Relaxed structures from a DFT study of Ta(HN(CH3)2)(N(CH3)2)4N adsorbed on N-terminated ε-TaN(10-11)

They can include metastable forms and reference structures, such as a clean host or a free molecule. Learned potentials proposed many of the starting structures, and made any amorphous part.

A slab (C10H31N90Ta85), relaxed in rev-vdW-DF2 with the first 98 atoms held:
216
Lattice="14.9646 0 0 -5.2147 13.088 0 0 0 27.5" pbc="T T F"
N 11.251 1.442 6
N 1.955 3.312 6
N 7.623 5.182 6
N -1.673 7.051 6
N 3.996 8.921 6
N 9.664 10.791 6
N 0.368 12.661 6
Ta 7.607 0.112 6.553
Ta 13.276 1.981 6.553
Ta 3.98 3.851 6.553
Ta 9.648 5.721 6.553
Ta 0.352 7.59 6.553
Ta 6.02 9.46 6.553
Ta -3.276 11.33 6.553
N 3.023 0.073 6.961
Ta 1.599 1.541 6.961
N 8.692 1.943 6.961
Ta 7.267 3.411 6.961
N -0.604 3.812 6.961
Ta -2.029 5.281 6.961
N 5.064 5.682 6.961
Ta 3.64 7.15 6.961
N 10.732 7.552 6.961
Ta 9.308 9.02 6.961
N 1.436 9.422 6.961
Ta 0.012 10.89 6.961
N 7.105 11.291 6.961
Ta 5.68 12.76 6.961
Ta 4.886 1.101 7.369
Ta 10.555 2.971 7.369
Ta 1.259 4.841 7.369
Ta 6.927 6.711 7.369
Ta -2.369 8.58 7.369
Ta 3.3 10.45 7.369
Ta 8.968 12.32 7.369
N -0.182 1.239 7.922
N 5.487 3.109 7.922
N 11.155 4.979 7.922
N 1.859 6.848 7.922
N 7.527 8.718 7.922
N -1.769 10.588 7.922
N 3.9 12.457 7.922
N 6.716 0.673 8.447
N 12.385 2.542 8.447
N 3.089 4.412 8.447
N 8.757 6.282 8.447
N -0.539 8.151 8.447
N 5.129 10.021 8.447
N -4.167 11.891 8.447
Ta 8.741 1.212 9
Ta -0.555 3.081 9
Ta 5.113 4.951 9
Ta 10.782 6.821 9
Ta 1.486 8.69 9
Ta 7.154 10.56 9
Ta -2.142 12.43 9
Ta 12.029 0.772 9.408
N 4.157 1.173 9.408
Ta 2.733 2.641 9.408
N 9.826 3.043 9.408
Ta 8.401 4.511 9.408
N 0.529 4.912 9.408
Ta -0.895 6.381 9.408
N 6.198 6.782 9.408
Ta 4.773 8.251 9.408
N -3.098 8.652 9.408
Ta 10.442 10.12 9.408
N 2.57 10.521 9.408
Ta 1.146 11.99 9.408
N 8.239 12.391 9.408
Ta 0.352 0.332 9.816
Ta 6.02 2.201 9.816
Ta 11.689 4.071 9.816
Ta 2.393 5.941 9.816
Ta 8.061 7.811 9.816
Ta -1.235 9.68 9.816
Ta 4.433 11.55 9.816
N 10.248 0.469 10.369
N 0.952 2.339 10.369
N 6.62 4.209 10.369
N 12.289 6.078 10.369
N 2.993 7.948 10.369
N 8.661 9.818 10.369
N -0.635 11.688 10.369
N 7.85 1.772 10.894
N -1.446 3.642 10.894
N 4.223 5.512 10.894
N 9.891 7.382 10.894
N 0.595 9.251 10.894
N 6.263 11.121 10.894
N -3.033 12.991 10.894
Ta 4.206 0.442 11.447
Ta 9.875 2.312 11.447
Ta 0.579 4.181 11.447
Ta 6.247 6.051 11.447
Ta -3.049 7.921 11.447
Ta 2.619 9.79 11.447
Ta 8.288 11.66 11.447
N 10.964 4.136 11.848
Ta 9.549 5.605 11.85
Ta 0.258 7.474 11.848
Ta -3.375 11.214 11.849
Ta 2.29 13.085 11.844
N 14.578 0.39 11.878
Ta 13.168 1.864 11.871
N 5.292 2.264 11.858
Ta 3.879 3.734 11.851
N 1.668 6.002 11.854
N 7.337 7.872 11.851
Ta 5.923 9.347 11.851
N -1.959 9.741 11.852
N 3.715 11.624 11.864
Ta 1.474 1.416 12.272
Ta 7.151 3.3 12.265
Ta 12.823 5.176 12.26
Ta 3.525 7.036 12.265
Ta 9.2 8.911 12.261
Ta -0.102 10.776 12.263
Ta 5.582 12.673 12.294
N 11.38 1.57 12.834
N 2.092 3.442 12.792
N 7.762 5.315 12.79
N -1.527 7.185 12.787
N 4.129 9.05 12.794
N 9.807 10.935 12.813
N 0.502 12.791 12.793
N 3.299 0.959 13.332
N 8.964 2.838 13.329
N -0.326 4.706 13.323
N 5.345 6.567 13.338
N 11.018 8.43 13.317
N 1.718 10.307 13.333
N 7.38 12.177 13.421
Ta 5.362 1.606 13.932
Ta 11.044 3.478 13.904
Ta 1.748 5.344 13.929
Ta 7.423 7.21 13.931
Ta -1.871 9.074 13.925
Ta 3.78 10.966 13.928
Ta 9.444 12.793 14.028
Ta 8.519 1.041 14.238
Ta -0.745 2.916 14.221
Ta 6.959 10.326 14.234
N 0.762 1.55 14.321
N 6.426 3.426 14.323
Ta 4.926 4.772 14.274
N 12.104 5.304 14.316
Ta 10.6 6.644 14.274
N 2.804 7.158 14.323
Ta 1.307 8.509 14.271
N 8.494 9.014 14.294
N -0.816 10.89 14.318
Ta -2.313 12.234 14.253
N 4.798 12.791 14.293
Ta 2.657 2.613 14.59
Ta 8.322 4.484 14.589
Ta -0.968 6.352 14.589
Ta 4.699 8.213 14.583
Ta 10.415 10.039 14.593
Ta 1.067 11.954 14.588
Ta 11.898 0.689 14.83
N 12.472 2.628 15.129
N 5.205 10.041 15.143
N 6.784 0.695 15.159
N 3.167 4.434 15.165
N 8.841 6.307 15.161
N -0.444 8.176 15.156
N -4.021 11.853 15.168
N 13.582 0.007 15.803
H 9.034 10.665 16.565
H 0.4 2.76 16.718
H 1.274 0.947 16.812
H 9.464 1.846 16.833
H 7.636 9.534 16.782
H 5.455 11.595 16.835
H 4.065 12.697 16.764
H 13.041 2.711 16.948
N 11.171 0.585 16.988
H 10.966 2.708 17.167
C 5.05 12.527 17.237
C 8.377 10.173 17.308
C 10.423 1.785 17.395
H -0.156 4.257 17.497
H -2.948 12.757 17.525
C -0.076 3.161 17.624
Ta 13.324 0.053 17.819
C 1.501 0.432 17.754
N 13.57 2.542 17.831
H 8.993 9.489 17.926
N 7.746 11.19 18.126
H 4.862 12.386 18.315
N -4.903 12.887 18.298
H 1.956 1.146 18.471
H 10.162 1.76 18.467
H 0.576 2.953 18.484
H 12.744 4.35 18.599
H 6.195 9.902 18.763
H -3.867 11.117 18.822
C 12.903 3.301 18.911
H 11.945 2.854 19.175
C 6.995 10.54 19.188
C -4.482 11.905 19.298
H 10.611 0.224 19.759
N 12.722 0.472 19.792
H 13.544 3.303 19.801
H 7.654 9.878 19.785
H 9.623 11.441 19.793
H 6.541 11.273 19.858
H -3.854 12.378 20.078
C 11.42 0.531 20.428
H -0.26 0.944 20.403
C 13.706 0.791 20.826
H 11.183 1.551 20.801
H 6.167 12.957 21.32
H 13.421 1.713 21.374
H 8.551 13.074 21.587

A slab (C10H31N90Ta85), relaxed in rev-vdW-DF2 with the first 98 atoms held:
216
Lattice="14.9646 0 0 -5.2147 13.088 0 0 0 27.5" pbc="T T F"
N 11.251 1.442 6
N 1.955 3.312 6
N 7.623 5.182 6
N -1.673 7.051 6
N 3.996 8.921 6
N 9.664 10.791 6
N 0.368 12.661 6
Ta 7.607 0.112 6.553
Ta 13.276 1.981 6.553
Ta 3.98 3.851 6.553
Ta 9.648 5.721 6.553
Ta 0.352 7.59 6.553
Ta 6.02 9.46 6.553
Ta -3.276 11.33 6.553
N 3.023 0.073 6.961
Ta 1.599 1.541 6.961
N 8.692 1.943 6.961
Ta 7.267 3.411 6.961
N -0.604 3.812 6.961
Ta -2.029 5.281 6.961
N 5.064 5.682 6.961
Ta 3.64 7.15 6.961
N 10.732 7.552 6.961
Ta 9.308 9.02 6.961
N 1.436 9.422 6.961
Ta 0.012 10.89 6.961
N 7.105 11.291 6.961
Ta 5.68 12.76 6.961
Ta 4.886 1.101 7.369
Ta 10.555 2.971 7.369
Ta 1.259 4.841 7.369
Ta 6.927 6.711 7.369
Ta -2.369 8.58 7.369
Ta 3.3 10.45 7.369
Ta 8.968 12.32 7.369
N -0.182 1.239 7.922
N 5.487 3.109 7.922
N 11.155 4.979 7.922
N 1.859 6.848 7.922
N 7.527 8.718 7.922
N -1.769 10.588 7.922
N 3.9 12.457 7.922
N 6.716 0.673 8.447
N 12.385 2.542 8.447
N 3.089 4.412 8.447
N 8.757 6.282 8.447
N -0.539 8.151 8.447
N 5.129 10.021 8.447
N -4.167 11.891 8.447
Ta 8.741 1.212 9
Ta -0.555 3.081 9
Ta 5.113 4.951 9
Ta 10.782 6.821 9
Ta 1.486 8.69 9
Ta 7.154 10.56 9
Ta -2.142 12.43 9
Ta 12.029 0.772 9.408
N 4.157 1.173 9.408
Ta 2.733 2.641 9.408
N 9.826 3.043 9.408
Ta 8.401 4.511 9.408
N 0.529 4.912 9.408
Ta -0.895 6.381 9.408
N 6.198 6.782 9.408
Ta 4.773 8.251 9.408
N -3.098 8.652 9.408
Ta 10.442 10.12 9.408
N 2.57 10.521 9.408
Ta 1.146 11.99 9.408
N 8.239 12.391 9.408
Ta 0.352 0.332 9.816
Ta 6.02 2.201 9.816
Ta 11.689 4.071 9.816
Ta 2.393 5.941 9.816
Ta 8.061 7.811 9.816
Ta -1.235 9.68 9.816
Ta 4.433 11.55 9.816
N 10.248 0.469 10.369
N 0.952 2.339 10.369
N 6.62 4.209 10.369
N 12.289 6.078 10.369
N 2.993 7.948 10.369
N 8.661 9.818 10.369
N -0.635 11.688 10.369
N 7.85 1.772 10.894
N -1.446 3.642 10.894
N 4.223 5.512 10.894
N 9.891 7.382 10.894
N 0.595 9.251 10.894
N 6.263 11.121 10.894
N -3.033 12.991 10.894
Ta 4.206 0.442 11.447
Ta 9.875 2.312 11.447
Ta 0.579 4.181 11.447
Ta 6.247 6.051 11.447
Ta -3.049 7.921 11.447
Ta 2.619 9.79 11.447
Ta 8.288 11.66 11.447
Ta 0.258 7.474 11.85
Ta -3.369 11.211 11.838
Ta 2.287 13.084 11.841
N 14.577 0.394 11.873
Ta 13.168 1.866 11.869
N 5.293 2.265 11.858
Ta 3.88 3.734 11.851
N 10.964 4.134 11.853
Ta 9.55 5.605 11.852
N 1.668 6.003 11.856
N 7.333 7.884 11.857
Ta 5.922 9.356 11.854
N -1.956 9.738 11.852
N 3.712 11.623 11.855
Ta 1.472 1.423 12.273
Ta 7.152 3.302 12.264
Ta 12.821 5.173 12.263
Ta 3.527 7.038 12.267
Ta 9.2 8.914 12.258
Ta -0.099 10.773 12.261
Ta 5.579 12.663 12.282
N 11.382 1.566 12.823
N 2.093 3.445 12.793
N 7.761 5.317 12.79
N -1.527 7.182 12.79
N 4.138 9.054 12.795
N 9.817 10.931 12.802
N 0.502 12.79 12.791
N 3.299 0.968 13.326
N 8.965 2.84 13.325
N -0.328 4.703 13.325
N 5.346 6.569 13.336
N 11.018 8.435 13.328
N 1.722 10.307 13.33
N 7.375 12.156 13.432
Ta 5.363 1.605 13.934
Ta 11.042 3.469 13.916
Ta 1.747 5.346 13.932
Ta 7.416 7.216 13.927
Ta -1.868 9.067 13.925
Ta 3.794 10.952 13.924
Ta 9.451 12.781 13.99
Ta 8.52 1.043 14.228
Ta -0.749 2.921 14.246
Ta -2.293 12.237 14.232
N 0.756 1.561 14.331
N 6.428 3.425 14.324
Ta 4.928 4.772 14.272
N 12.102 5.298 14.319
Ta 10.601 6.644 14.273
N 2.803 7.16 14.327
Ta 1.307 8.513 14.272
N 8.489 9.001 14.277
N -0.806 10.877 14.317
N 4.793 12.783 14.264
Ta 7.022 10.368 14.427
Ta 2.655 2.616 14.593
Ta 8.323 4.488 14.59
Ta -0.966 6.345 14.594
Ta 4.694 8.222 14.59
Ta 10.383 10.031 14.613
Ta 1.065 11.952 14.587
Ta 11.873 0.68 14.772
N -3.997 11.879 15.106
N 6.791 0.693 15.158
N 12.47 2.607 15.153
N 3.172 4.435 15.163
N 8.841 6.308 15.162
N -0.442 8.169 15.159
N 5.172 10.035 15.181
N 8.382 13.044 15.779
H 9.246 9.012 16.461
H 9.83 10.79 16.631
H 4.038 12.491 16.56
H 1.09 0.324 16.921
N 11.074 0.482 16.891
H 9.368 1.739 16.874
H 0.124 2.099 16.861
N 7.725 10.485 16.868
H 5.405 11.473 16.947
C 9.118 10.003 16.968
H 12.793 2.292 17.113
H 10.875 2.603 17.168
H 7.106 8.469 17.166
C 4.951 12.445 17.181
C 10.353 1.665 17.381
C 6.949 9.468 17.614
H 5.874 9.674 17.568
Ta 7.822 12.697 17.609
H -0.325 3.64 17.65
C -0.306 2.542 17.769
H -3.328 12.079 17.766
C -4.011 12.939 17.898
N 13.296 2.016 17.983
H 9.419 9.811 18.013
H 4.644 12.481 18.235
N 9.671 12.483 18.426
H 10.154 1.567 18.465
H 1.701 0.549 18.602
H 0.332 2.287 18.624
H 7.269 9.421 18.671
H 12.543 3.833 18.806
C 12.704 2.783 19.106
H 5.485 10.77 19.251
H 11.755 2.352 19.429
H -4.226 11.048 19.531
N 6.957 12.291 19.5
C 9.949 11.806 19.694
H 13.399 2.774 19.956
C 5.939 11.392 20.025
H 9.061 11.301 20.084
H 13.473 0.649 20.367
H 5.126 11.954 20.528
H -4.625 12.506 20.459
C 12.622 0.011 20.632
H 6.371 10.715 20.793
H 11.807 0.657 21.016
H 7.725 12.457 21.48

A slab (C10H31N90Ta85), relaxed in rev-vdW-DF2 with the first 98 atoms held:
216
Lattice="14.9646 0 0 -5.2147 13.088 0 0 0 27.5" pbc="T T F"
N 11.251 1.442 6
N 1.955 3.312 6
N 7.623 5.182 6
N -1.673 7.051 6
N 3.996 8.921 6
N 9.664 10.791 6
N 0.368 12.661 6
Ta 7.607 0.112 6.553
Ta 13.276 1.981 6.553
Ta 3.98 3.851 6.553
Ta 9.648 5.721 6.553
Ta 0.352 7.59 6.553
Ta 6.02 9.46 6.553
Ta -3.276 11.33 6.553
N 3.023 0.073 6.961
Ta 1.599 1.541 6.961
N 8.692 1.943 6.961
Ta 7.267 3.411 6.961
N -0.604 3.812 6.961
Ta -2.029 5.281 6.961
N 5.064 5.682 6.961
Ta 3.64 7.15 6.961
N 10.732 7.552 6.961
Ta 9.308 9.02 6.961
N 1.436 9.422 6.961
Ta 0.012 10.89 6.961
N 7.105 11.291 6.961
Ta 5.68 12.76 6.961
Ta 4.886 1.101 7.369
Ta 10.555 2.971 7.369
Ta 1.259 4.841 7.369
Ta 6.927 6.711 7.369
Ta -2.369 8.58 7.369
Ta 3.3 10.45 7.369
Ta 8.968 12.32 7.369
N -0.182 1.239 7.922
N 5.487 3.109 7.922
N 11.155 4.979 7.922
N 1.859 6.848 7.922
N 7.527 8.718 7.922
N -1.769 10.588 7.922
N 3.9 12.457 7.922
N 6.716 0.673 8.447
N 12.385 2.542 8.447
N 3.089 4.412 8.447
N 8.757 6.282 8.447
N -0.539 8.151 8.447
N 5.129 10.021 8.447
N -4.167 11.891 8.447
Ta 8.741 1.212 9
Ta -0.555 3.081 9
Ta 5.113 4.951 9
Ta 10.782 6.821 9
Ta 1.486 8.69 9
Ta 7.154 10.56 9
Ta -2.142 12.43 9
Ta 12.029 0.772 9.408
N 4.157 1.173 9.408
Ta 2.733 2.641 9.408
N 9.826 3.043 9.408
Ta 8.401 4.511 9.408
N 0.529 4.912 9.408
Ta -0.895 6.381 9.408
N 6.198 6.782 9.408
Ta 4.773 8.251 9.408
N -3.098 8.652 9.408
Ta 10.442 10.12 9.408
N 2.57 10.521 9.408
Ta 1.146 11.99 9.408
N 8.239 12.391 9.408
Ta 0.352 0.332 9.816
Ta 6.02 2.201 9.816
Ta 11.689 4.071 9.816
Ta 2.393 5.941 9.816
Ta 8.061 7.811 9.816
Ta -1.235 9.68 9.816
Ta 4.433 11.55 9.816
N 10.248 0.469 10.369
N 0.952 2.339 10.369
N 6.62 4.209 10.369
N 12.289 6.078 10.369
N 2.993 7.948 10.369
N 8.661 9.818 10.369
N -0.635 11.688 10.369
N 7.85 1.772 10.894
N -1.446 3.642 10.894
N 4.223 5.512 10.894
N 9.891 7.382 10.894
N 0.595 9.251 10.894
N 6.263 11.121 10.894
N -3.033 12.991 10.894
Ta 4.206 0.442 11.447
Ta 9.875 2.312 11.447
Ta 0.579 4.181 11.447
Ta 6.247 6.051 11.447
Ta -3.049 7.921 11.447
Ta 2.619 9.79 11.447
Ta 8.288 11.66 11.447
N 5.282 2.265 11.846
N 10.958 4.148 11.846
Ta 0.264 7.469 11.846
Ta 5.919 9.347 11.843
N -1.959 9.741 11.838
Ta 2.295 13.082 11.841
N 14.588 0.394 11.857
Ta 13.178 1.865 11.865
Ta 3.864 3.733 11.856
Ta 9.547 5.618 11.861
N 1.672 5.995 11.858
N 7.342 7.881 11.857
Ta -3.384 11.213 11.857
N 3.717 11.621 11.86
Ta 1.49 1.423 12.301
Ta 7.15 3.3 12.261
Ta 12.818 5.178 12.265
Ta 3.525 7.034 12.261
Ta 9.208 8.922 12.275
Ta -0.088 10.777 12.256
Ta 5.574 12.672 12.287
N 11.384 1.577 12.814
N 2.075 3.434 12.801
N 7.756 5.314 12.795
N -1.522 7.181 12.779
N 4.128 9.051 12.792
N 9.788 10.917 12.808
N 0.511 12.79 12.781
N 8.965 2.841 13.319
N -0.335 4.692 13.334
N 5.345 6.573 13.325
N 1.725 10.299 13.328
N 3.321 0.948 13.379
N 11.041 8.452 13.352
N 7.377 12.184 13.409
Ta 5.386 1.601 13.91
Ta 11.025 3.499 13.91
Ta 1.766 5.313 13.929
Ta 7.41 7.215 13.934
Ta -1.835 9.079 13.9
Ta 3.779 10.96 13.927
Ta 9.444 12.756 13.919
Ta 8.533 1.049 14.244
Ta -0.758 2.904 14.245
Ta 4.942 4.768 14.249
Ta 6.941 10.337 14.226
Ta -2.304 12.195 14.213
N 6.436 3.412 14.32
N 12.092 5.336 14.325
Ta 10.577 6.672 14.323
N 2.806 7.143 14.317
Ta 1.318 8.502 14.269
N 8.443 9.027 14.267
N -0.783 10.883 14.316
N 4.812 12.791 14.302
N 0.77 1.511 14.403
Ta 8.322 4.476 14.588
Ta -0.958 6.347 14.58
Ta 4.692 8.207 14.582
Ta 1.093 11.953 14.579
Ta 11.92 0.728 14.74
Ta 2.715 2.559 14.732
Ta 10.448 9.976 14.716
N 12.441 2.664 15.086
N 3.209 4.433 15.144
N 6.791 0.697 15.163
N 8.795 6.295 15.17
N -0.439 8.173 15.159
N 5.204 10.035 15.152
N -4.022 11.959 15.237
N 13.699 0.265 15.741
N 10.404 8.645 16.343
Ta 0.474 0.583 16.553
H 8.286 8.7 16.613
H -1.532 12.911 16.582
H 10.01 0.86 16.653
N 2.669 1.71 16.735
H -2.463 8.464 16.706
H -1.288 3.318 16.83
H 5.197 11.662 16.82
N 10.988 0.615 16.871
C 11.544 8.142 17.128
C 3.676 0.737 17.203
H 4.696 1.159 17.158
H 11.53 7.031 17.177
C 9.197 8.433 17.16
H 11.355 2.615 17.421
H 2.009 3.605 17.49
H 9.107 7.377 17.467
H -2.862 11.295 17.452
H 6.806 11.983 17.523
C 5.77 12.342 17.46
H 3.761 3.32 17.609
C 2.768 2.842 17.694
C 11.479 1.611 17.844
C -0.735 3.281 17.777
H -0.007 4.119 17.789
H 12.546 1.429 18.019
N -0.071 1.998 17.968
N -4.615 12.328 18.045
H 9.26 9.052 18.074
H 3.463 0.434 18.246
H 11.485 8.493 18.175
C -3.544 11.384 18.307
H -3.956 10.384 18.514
H 5.33 12.362 18.471
H 13.503 3.479 18.591
H 2.655 2.48 18.727
H 8.767 11.105 18.747
H 10.921 1.526 18.793
H 8.471 12.862 18.854
C 9.237 12.086 18.954
H -2.955 11.681 19.199
C 0.306 1.927 19.38
H 0.979 1.086 19.583
H 0.803 2.858 19.708
H -0.598 1.818 20.014
H 9.579 12.071 20.008

A slab (C10H31N90Ta85), relaxed in rev-vdW-DF2 with the first 98 atoms held:
216
Lattice="14.9646 0 0 -5.2147 13.088 0 0 0 27.5" pbc="T T F"
N 11.251 1.442 6
N 1.955 3.312 6
N 7.623 5.182 6
N -1.673 7.051 6
N 3.996 8.921 6
N 9.664 10.791 6
N 0.368 12.661 6
Ta 7.607 0.112 6.553
Ta 13.276 1.981 6.553
Ta 3.98 3.851 6.553
Ta 9.648 5.721 6.553
Ta 0.352 7.59 6.553
Ta 6.02 9.46 6.553
Ta -3.276 11.33 6.553
N 3.023 0.073 6.961
Ta 1.599 1.541 6.961
N 8.692 1.943 6.961
Ta 7.267 3.411 6.961
N -0.604 3.812 6.961
Ta -2.029 5.281 6.961
N 5.064 5.682 6.961
Ta 3.64 7.15 6.961
N 10.732 7.552 6.961
Ta 9.308 9.02 6.961
N 1.436 9.422 6.961
Ta 0.012 10.89 6.961
N 7.105 11.291 6.961
Ta 5.68 12.76 6.961
Ta 4.886 1.101 7.369
Ta 10.555 2.971 7.369
Ta 1.259 4.841 7.369
Ta 6.927 6.711 7.369
Ta -2.369 8.58 7.369
Ta 3.3 10.45 7.369
Ta 8.968 12.32 7.369
N -0.182 1.239 7.922
N 5.487 3.109 7.922
N 11.155 4.979 7.922
N 1.859 6.848 7.922
N 7.527 8.718 7.922
N -1.769 10.588 7.922
N 3.9 12.457 7.922
N 6.716 0.673 8.447
N 12.385 2.542 8.447
N 3.089 4.412 8.447
N 8.757 6.282 8.447
N -0.539 8.151 8.447
N 5.129 10.021 8.447
N -4.167 11.891 8.447
Ta 8.741 1.212 9
Ta -0.555 3.081 9
Ta 5.113 4.951 9
Ta 10.782 6.821 9
Ta 1.486 8.69 9
Ta 7.154 10.56 9
Ta -2.142 12.43 9
Ta 12.029 0.772 9.408
N 4.157 1.173 9.408
Ta 2.733 2.641 9.408
N 9.826 3.043 9.408
Ta 8.401 4.511 9.408
N 0.529 4.912 9.408
Ta -0.895 6.381 9.408
N 6.198 6.782 9.408
Ta 4.773 8.251 9.408
N -3.098 8.652 9.408
Ta 10.442 10.12 9.408
N 2.57 10.521 9.408
Ta 1.146 11.99 9.408
N 8.239 12.391 9.408
Ta 0.352 0.332 9.816
Ta 6.02 2.201 9.816
Ta 11.689 4.071 9.816
Ta 2.393 5.941 9.816
Ta 8.061 7.811 9.816
Ta -1.235 9.68 9.816
Ta 4.433 11.55 9.816
N 10.248 0.469 10.369
N 0.952 2.339 10.369
N 6.62 4.209 10.369
N 12.289 6.078 10.369
N 2.993 7.948 10.369
N 8.661 9.818 10.369
N -0.635 11.688 10.369
N 7.85 1.772 10.894
N -1.446 3.642 10.894
N 4.223 5.512 10.894
N 9.891 7.382 10.894
N 0.595 9.251 10.894
N 6.263 11.121 10.894
N -3.033 12.991 10.894
Ta 4.206 0.442 11.447
Ta 9.875 2.312 11.447
Ta 0.579 4.181 11.447
Ta 6.247 6.051 11.447
Ta -3.049 7.921 11.447
Ta 2.619 9.79 11.447
Ta 8.288 11.66 11.447
Ta 13.182 1.864 11.85
Ta 9.554 5.604 11.845
Ta 0.248 7.477 11.846
N 14.594 0.391 11.859
N 5.298 2.267 11.858
Ta 3.883 3.739 11.853
N 10.967 4.128 11.855
N 1.671 6.016 11.86
N 7.324 7.873 11.868
Ta 5.909 9.342 11.86
N -1.964 9.746 11.86
Ta -3.38 11.214 11.854
N 3.71 11.612 11.854
Ta 2.295 13.083 11.853
Ta 1.484 1.427 12.267
Ta 7.163 3.306 12.273
Ta 12.825 5.164 12.263
Ta 3.535 7.064 12.279
Ta 9.182 8.899 12.265
Ta -0.104 10.78 12.267
Ta 5.568 12.652 12.262
N 11.397 1.573 12.791
N 2.09 3.445 12.792
N 7.775 5.324 12.812
N -1.538 7.183 12.795
N 4.125 9.049 12.828
N 9.798 10.919 12.803
N 0.507 12.796 12.794
N 3.304 0.961 13.339
N 8.978 2.822 13.331
N -0.32 4.698 13.331
N 5.328 6.562 13.34
N 11.008 8.449 13.331
N 1.713 10.317 13.33
N 7.381 12.184 13.323
Ta 5.38 1.608 13.939
Ta 11.052 3.461 13.93
Ta 1.739 5.356 13.926
Ta -1.892 9.082 13.935
Ta 3.805 10.937 13.915
Ta 9.456 12.816 13.937
Ta 7.405 7.148 13.979
Ta 4.929 4.753 14.248
Ta 10.636 6.632 14.235
Ta 6.971 10.388 14.24
Ta 8.565 1.028 14.275
N 0.764 1.549 14.325
Ta -0.732 2.901 14.273
N 6.442 3.424 14.318
N 12.12 5.27 14.319
N 2.773 7.18 14.299
Ta 1.275 8.523 14.25
N 8.439 9.002 14.29
N -0.83 10.903 14.323
Ta -2.333 12.249 14.275
N 4.851 12.768 14.32
Ta 11.958 0.735 14.592
Ta 2.66 2.612 14.581
Ta 8.389 4.435 14.624
Ta -0.97 6.343 14.59
Ta 10.328 10.073 14.62
Ta 1.069 11.96 14.593
Ta 4.663 8.125 14.813
N 3.163 4.449 15.144
N 8.931 6.287 15.128
N 5.245 10.046 15.124
N 6.805 0.697 15.163
N 12.482 2.558 15.16
N -0.463 8.174 15.162
N -4.087 11.903 15.158
N 6.187 7.103 15.722
H 6.926 4.698 16.535
H 9.345 9.728 16.697
H 3.034 6.292 16.823
H 8.736 4.475 16.901
H 2.038 7.756 16.87
H 9.263 7.917 16.863
H 2.939 9.88 16.977
N 4.123 8.116 17.072
H 3.846 4.528 17.244
C 7.713 4.737 17.314
C 2.939 7.274 17.299
H 7.476 11.064 17.309
C 9.035 8.864 17.363
H 4.616 10.16 17.439
C 3.779 9.467 17.57
Ta 6.304 7.453 17.695
N 7.628 8.985 17.674
H 5.271 3.61 17.767
N 7.736 6.032 17.949
H 7.508 3.904 18.014
C 4.452 4.254 18.112
C 7.347 10.342 18.14
H 9.664 8.989 18.267
H 9.788 5.915 18.426
H 2.706 7.142 18.376
H 6.325 10.427 18.524
H 3.47 9.444 18.626
H 3.829 3.662 18.809
N 4.996 5.458 18.778
C 8.813 6.066 18.93
H 8.051 10.638 18.941
H 4.184 6.012 19.066
H 8.847 7.024 19.458
N 5.834 8.1 19.65
H 8.706 5.263 19.687
H 6.471 4.315 19.763
H 3.736 7.774 19.791
C 5.684 5.036 20.017
H 7.843 8.643 20.094
C 4.589 8.101 20.395
H 6.144 5.897 20.51
C 6.865 8.554 20.578
H 4.983 4.537 20.709
H 4.344 9.113 20.778
H 6.609 9.541 21.014
H 4.649 7.44 21.286
H 6.971 7.852 21.433
